Relaxed structures: I4/mmm MoSi2(101) on P63/mmc Ti3Al(10-10)

4 cells of MoSi2(101) on 2 of Ti3Al(10-10), with [11-1] along [0001]; the film is strained by +2.4% and −4.0% in the plane and +0.8% along its normal. The learned potential PET-MAD placed the film on the substrate, for up to three pairs of terminations. DFT then relaxed up to 6 Å on each side of the interface, with the rest of the substrate held and the rest of the film rigid, and the same atoms of each slab alone.

The interface (12 Al, 16 Mo, 32 Si and 36 Ti atoms), relaxed in r2SCAN+rVV10:
96
Lattice="4.6238 0 0 0 11.4809 0 0 0 38.4" pbc="T T F"
Ti 3.464 1.369 6.535
Ti 3.464 4.375 6.532
Ti 3.464 7.109 6.535
Ti 3.464 10.115 6.532
Al 1.153 2.872 7.193
Al 1.153 8.613 7.193
Ti 1.155 0.002 7.317
Ti 1.155 5.742 7.317
Ti 3.466 2.871 8.834
Ti 3.466 8.611 8.834
Al 3.465 0.002 8.927
Al 3.465 5.742 8.927
Ti 1.155 1.414 9.691
Ti 1.153 4.33 9.691
Ti 1.155 7.154 9.691
Ti 1.153 10.07 9.691
Ti 3.468 1.405 11.389
Ti 3.468 4.335 11.389
Ti 3.468 7.146 11.389
Ti 3.468 10.076 11.389
Al 1.156 0 12.2
Ti 1.156 2.87 12.235
Al 1.156 5.741 12.2
Ti 1.156 8.611 12.235
Ti 3.468 0 13.823
Ti 3.468 5.741 13.823
Al 3.468 2.87 13.857
Al 3.468 8.611 13.857
Ti 1.156 1.465 14.668
Ti 1.156 4.276 14.668
Ti 1.156 7.205 14.668
Ti 1.156 10.016 14.668
Ti 3.457 4.238 16.347
Ti 3.457 7.202 16.304
Ti 3.468 1.476 16.418
Ti 3.468 10.029 16.383
Al 1.135 8.566 17.109
Al 1.159 2.877 17.241
Ti 1.135 5.715 17.151
Ti 1.192 11.469 17.19
Al 3.422 5.781 18.614
Ti 3.405 8.626 18.76
Al 3.491 0.03 18.871
Ti 3.502 3.01 19.034
Ti 1.077 9.947 19.422
Ti 1.268 1.418 19.613
Ti 1.034 7.138 19.602
Ti 1.22 4.393 19.715
Si 3.524 5.281 21.036
Si 2.541 8.301 21.185
Si 4.619 2.691 21.327
Si 1.272 11.178 21.489
Mo 3.617 0.519 22.137
Mo 0.205 9.047 22.149
Mo 2.379 3.33 22.206
Mo 1.332 6.179 22.169
Si 3.647 6.983 23.064
Si 2.546 9.875 23.132
Si 1.282 1.36 23.184
Si 0.113 4.21 23.176
Si 3.594 2.122 24.126
Si 2.441 4.998 24.13
Si 1.325 7.85 24.098
Si 0.165 10.72 24.096
Mo 2.478 0.065 25.118
Mo 1.294 2.942 25.147
Mo 0.151 5.812 25.134
Mo 3.645 8.672 25.115
Si 0.163 0.877 26.121
Si 3.62 3.758 26.128
Si 2.475 6.631 26.113
Si 1.329 9.489 26.112
Si 2.451 1.707 27.111
Si 1.295 4.577 27.111
Si 0.139 7.447 27.111
Si 3.607 10.318 27.111
Mo 0.146 2.526 28.088
Mo 3.613 5.396 28.088
Mo 2.458 8.266 28.088
Mo 1.302 11.137 28.088
Si 3.634 0.475 29.109
Si 2.478 3.345 29.109
Si 1.322 6.216 29.109
Si 0.166 9.086 29.109
Si 1.316 1.3 30.099
Si 0.16 4.17 30.099
Si 3.628 7.041 30.099
Si 2.472 9.911 30.099
Mo 3.66 2.124 30.998
Mo 2.504 4.994 30.998
Mo 1.348 7.864 30.998
Mo 0.193 10.734 30.998
Si 2.516 0.06 31.943
Si 1.36 2.93 31.943
Si 0.204 5.8 31.943
Si 3.672 8.671 31.943

The strained slab of I4/mmm MoSi2(101) alone (16 Mo and 32 Si atoms), relaxed in r2SCAN+rVV10:
48
Lattice="4.6238 0 0 0 11.4809 0 0 0 24" pbc="T T F"
Si 0.063 2.519 6.658
Si 3.531 5.39 6.658
Si 2.375 8.26 6.658
Si 1.219 11.13 6.658
Mo 3.57 0.454 7.584
Mo 2.414 3.324 7.584
Mo 1.258 6.194 7.584
Mo 0.102 9.065 7.584
Si 1.294 1.288 8.493
Si 0.138 4.159 8.493
Si 3.606 7.029 8.493
Si 2.45 9.899 8.493
Si 3.583 2.106 9.491
Si 2.427 4.976 9.491
Si 1.271 7.846 9.491
Si 0.115 10.716 9.491
Mo 2.427 0.05 10.518
Mo 1.271 2.92 10.518
Mo 0.116 5.79 10.518
Mo 3.583 8.661 10.518
Si 0.119 0.866 11.499
Si 3.587 3.736 11.499
Si 2.431 6.606 11.499
Si 1.275 9.476 11.499
Si 2.411 1.688 12.494
Si 1.255 4.559 12.494
Si 0.099 7.429 12.494
Si 3.567 10.299 12.494
Mo 0.106 2.507 13.472
Mo 3.574 5.378 13.472
Mo 2.418 8.248 13.472
Mo 1.262 11.118 13.472
Si 3.594 0.457 14.492
Si 2.438 3.327 14.492
Si 1.283 6.197 14.492
Si 0.127 9.067 14.492
Si 1.276 1.282 15.482
Si 0.121 4.152 15.482
Si 3.588 7.022 15.482
Si 2.433 9.892 15.482
Mo 3.62 2.105 16.381
Mo 2.464 4.975 16.381
Mo 1.309 7.846 16.381
Mo 0.153 10.716 16.381
Si 2.476 0.041 17.327
Si 1.32 2.912 17.327
Si 0.165 5.782 17.327
Si 3.632 8.652 17.327

The interface (12 Al, 16 Mo, 32 Si and 36 Ti atoms), relaxed in r2SCAN+rVV10:
96
Lattice="4.6238 0 0 0 11.4809 0 0 0 38.4" pbc="T T F"
Ti 3.467 0.005 6.511
Ti 3.467 5.745 6.511
Al 3.466 2.874 6.55
Al 3.466 8.614 6.55
Ti 1.154 1.465 7.364
Ti 1.161 4.28 7.365
Ti 1.154 7.205 7.364
Ti 1.161 10.021 7.365
Ti 3.465 1.438 9
Ti 3.468 4.302 9.002
Ti 3.465 7.179 9
Ti 3.468 10.043 9.002
Al 1.152 2.872 9.834
Al 1.152 8.612 9.834
Ti 1.156 0.003 9.859
Ti 1.156 5.743 9.859
Ti 3.468 2.87 11.444
Ti 3.468 8.611 11.444
Al 3.468 0 11.479
Al 3.468 5.741 11.479
Ti 1.156 1.405 12.29
Ti 1.156 4.335 12.29
Ti 1.156 7.146 12.29
Ti 1.156 10.076 12.29
Ti 3.468 1.405 13.982
Ti 3.468 4.335 13.982
Ti 3.468 7.146 13.982
Ti 3.468 10.076 13.982
Al 1.156 0 14.793
Ti 1.156 2.87 14.827
Al 1.156 5.741 14.793
Ti 1.156 8.611 14.827
Ti 3.467 5.769 16.352
Al 3.485 8.665 16.41
Ti 3.456 0.045 16.531
Al 3.447 2.9 16.483
Ti 1.177 7.12 17.14
Ti 1.206 1.488 17.301
Ti 1.068 4.283 17.253
Ti 1.185 9.973 17.323
Ti 3.525 7.362 18.719
Ti 3.007 4.731 18.92
Ti 3.538 1.694 19.044
Ti 3.568 10.065 19.232
Al 1.24 8.374 19.532
Ti 1.479 0.111 19.734
Al 1.258 2.958 19.876
Ti 0.584 5.715 19.858
Si 2.684 6.662 21.035
Si 3.725 3.834 21.155
Si 0.016 1.216 21.356
Si 1.369 9.758 21.451
Mo 0.263 7.629 22.083
Mo 2.459 1.898 22.233
Mo 1.468 4.713 22.174
Mo 3.686 10.575 22.206
Si 3.758 5.559 23.088
Si 2.623 8.409 23.072
Si 0.216 2.764 23.207
Si 1.365 11.384 23.211
Si 1.403 6.419 24.079
Si 0.24 9.268 24.101
Si 3.678 0.678 24.162
Si 2.539 3.549 24.159
Mo 0.243 4.37 25.145
Mo 3.724 7.223 25.102
Mo 2.56 10.089 25.133
Mo 1.386 1.499 25.166
Si 3.71 2.315 26.147
Si 2.56 5.192 26.127
Si 1.41 8.042 26.115
Si 0.249 10.906 26.131
Si 2.537 0.261 27.121
Si 1.381 3.131 27.121
Si 0.225 6.001 27.121
Si 3.693 8.871 27.121
Mo 0.232 1.08 28.099
Mo 3.699 3.95 28.099
Mo 2.543 6.82 28.099
Mo 1.388 9.69 28.099
Si 2.564 1.899 29.119
Si 1.408 4.769 29.119
Si 0.252 7.64 29.119
Si 3.72 10.51 29.119
Si 0.246 2.724 30.109
Si 3.714 5.595 30.109
Si 2.558 8.465 30.109
Si 1.402 11.335 30.109
Mo 3.746 0.677 31.008
Mo 2.59 3.548 31.008
Mo 1.434 6.418 31.008
Mo 0.278 9.288 31.008
Si 1.446 1.484 31.953
Si 0.29 4.354 31.953
Si 3.758 7.224 31.953
Si 2.602 10.095 31.953
